Relaxed crystal structures

Bi4Ti3O12 (Pc), relaxed in r2SCAN:
{"group": "Pc", "cell": {"a": 16.789, "b": 5.41, "c": 5.464, "beta": 99.33}, "sites": [["Bi", "2a", 0, 0.227, 0], ["Bi", "2a", 0.154, 0.2712, 0.5815], ["Bi", "2a", 0.4459, 0.2464, 0.7437], ["Bi", "2a", 0.7114, 0.25, 0.8803], ["Ti", "2a", 0.3225, 0.2508, 0.2317], ["Ti", "2a", 0.5814, 0.2524, 0.3573], ["Ti", "2a", 0.8346, 0.252, 0.49], ["O", "2a", 0.0782, 0.4896, 0.8176], ["O", "2a", 0.0784, 0.01, 0.3177], ["O", "2a", 0.2183, 0.3041, 0.1861], ["O", "2a", 0.3347, 0.0352, 0.5378], ["O", "2a", 0.3584, 0.4838, 1.0006], ["O", "2a", 0.4656, 0.1856, 0.348], ["O", "2a", 0.5661, 0.4633, 0.6677], ["O", "2a", 0.6004, 0.0267, 0.1244], ["O", "2a", 0.6983, 0.3229, 0.4671], ["O", "2a", 0.8001, 0.0282, 0.2177], ["O", "2a", 0.8276, 0.4515, 0.8026], ["O", "2a", 0.9397, 0.191, 0.5527]]}

AlTiSbO6 (Pnc2), relaxed in r2SCAN:
{"group": "Pnc2", "cell": {"a": 4.921, "b": 4.494, "c": 16.45}, "sites": [["Ti", "2a", 0, 0, 0.055], ["Sb", "2a", 0, 0, 0.3881], ["Al", "2a", 0, 0, 0.7234], ["Al", "2b", 0.5, 0, 0.9473], ["Ti", "2b", 0.5, 0, 0.2797], ["Sb", "2b", 0.5, 0, 0.6155], ["O", "4c", 0.1615, 0.2702, 0.1313], ["O", "4c", 0.1787, 0.2742, 0.4642], ["O", "4c", 0.1697, 0.2678, 0.7952], ["O", "4c", 0.3344, 0.7354, 0.8741], ["O", "4c", 0.3243, 0.7263, 0.2072], ["O", "4c", 0.3319, 0.7262, 0.5377]]}

TiGe2O6 (Pbcn), relaxed in r2SCAN:
{"group": "Pbcn", "cell": {"a": 4.444, "b": 5.343, "c": 14.569}, "sites": [["Ti", "4c", 0, 0.4763, 0.25], ["Ge", "8d", 0.0021, 0.1477, 0.082], ["O", "8d", 0.2102, 0.125, 0.9707], ["O", "8d", 0.2207, 0.4115, 0.136], ["O", "8d", 0.7838, 0.1711, 0.1912]]}

TiGe2O6 (Pbcn), relaxed in r2SCAN:
{"group": "Pbcn", "cell": {"a": 13.206, "b": 5.37, "c": 4.819}, "sites": [["Ti", "4c", 0, 0.1663, 0.25], ["Ge", "8d", 0.1694, 0.6558, 0.2601], ["O", "8d", 0.0938, 0.3883, 0.4323], ["O", "8d", 0.0789, 0.1203, 0.9175], ["O", "8d", 0.2454, 0.3859, 0.0889]]}

TiGe2O6 (Pnnm), relaxed in r2SCAN:
{"group": "Pnnm", "cell": {"a": 13.463, "b": 4.486, "c": 2.887}, "sites": [["Ti", "2a", 0, 0, 0], ["Ge", "4g", 0.3309, 0.0007, 0], ["O", "4g", 0.1052, 0.3113, 0], ["O", "4g", 0.4327, 0.2993, 0], ["O", "4g", 0.2331, 0.694, 0]]}
